Monoclinic Na2Hf3ZrN6 from first principles

Na2Hf3ZrN6 was built from NaHf2N3 (P-3m1; itself a constructed crystal) by replacing 25% of the Hf by Zr in an ordered pattern.

How was it computed?
The DFT code relaxed the cell in r2SCAN, with the DFT code's soft PAW datasets, plane waves to 500 eV, Gaussian smearing of 0.02 eV. That geometry also served for the hybrid HSE06. A copy was also relaxed with PBEsol.

Computing times, on virtual CPUs of a shared AMD EPYC server
Method | k-points | One run
r2SCAN | 8×8×8 | 4.8 min on 1 CPU
PBEsol | 8×8×8 | 3.6 min on 1 CPU
HSE06 | 5×5×5 | 70 s on 4 CPUs
One run is the wall time to compute the 12-atom cell from scratch, at fixed geometry with those k-points, plus any analysis of its bands, orbitals and charges, which differs between methods.

A static permittivity above about 25 can be sensitive to the pseudopotential for Hf. Programs then differ by 10 to 40%, and two that agree can share an error.

What does the calculation predict?
Band gap (eV): r2SCAN gives 2.29, HSE06 gives 2.91, PBEsol gives 1.82
Formation energy (eV/atom): r2SCAN gives −1.648, PBEsol gives −1.516
Volume per atom (Å³): r2SCAN gives 12.67, PBEsol gives 12.51
Mean static permittivity: r2SCAN gives 33.7, PBEsol gives 33.3

In r2SCAN the gap is nearly direct in this ordered cell; the valence edge is mainly N p; the conduction edge is mainly Hf d and N p.

What is known of its stability?
At 0 K, r2SCAN finds no imaginary vibration at the zone centre.

Where are the atoms?
data_Na2Hf3ZrN6
_symmetry_space_group_name_H-M 'Cm'
_symmetry_Int_Tables_number 8
_cell_length_a 17.568
_cell_length_b 3.248
_cell_length_c 5.626
_cell_angle_alpha 90
_cell_angle_beta 108.68
_cell_angle_gamma 90
loop_
_atom_site_label
_atom_site_fract_x
_atom_site_fract_y
_atom_site_fract_z
N1 0.2504 0 0.2524
N2 0.7505 0 0.7484
N3 0.3936 0 0.0608
N4 0.894 0 0.5602
N5 0.6056 0 0.9415
N6 0.106 0 0.4369
Na1 0.9999 0 0.0011
Na2 0.4996 0 0.4984
Zr1 0.1638 0 0.8302
Hf1 0.6651 0 0.332
Hf2 0.8356 0 0.1692
Hf3 0.3358 0 0.6689